Relaxed crystal structures

NaSnS (P-3m1), relaxed in r2SCAN+rVV10:
{"group": "P-3m1", "cell": {"a": 4.716, "c": 9.008}, "sites": [["Sn", "2d", "1/3", "2/3", 0.4497], ["S", "2d", "1/3", "2/3", 0.1819], ["Na", "2d", "1/3", "2/3", 0.8676]]}

KSnS (P-3m1), relaxed in r2SCAN+rVV10:
{"group": "P-3m1", "cell": {"a": 5.105, "c": 9.324}, "sites": [["Sn", "2d", "1/3", "2/3", 0.4563], ["S", "2d", "1/3", "2/3", 0.1989], ["K", "2d", "1/3", "2/3", 0.8583]]}

NaSn2S (R-3m), relaxed in r2SCAN+rVV10:
{"group": "R-3m", "cell": {"a": 4.674, "c": 38.329}, "sites": [["Sn", "6c", 0, 0, 0.0367], ["Sn", "6c", 0, 0, 0.2724], ["S", "6c", 0, 0, 0.2095], ["Na", "6c", 0, 0, 0.1353]]}

TlSnS (P-3m1), relaxed in r2SCAN+rVV10:
{"group": "P-3m1", "cell": {"a": 4.615, "c": 10.87}, "sites": [["Sn", "2d", "1/3", "2/3", 0.4599], ["S", "2d", "1/3", "2/3", 0.2372], ["Tl", "2d", "1/3", "2/3", 0.8813]]}
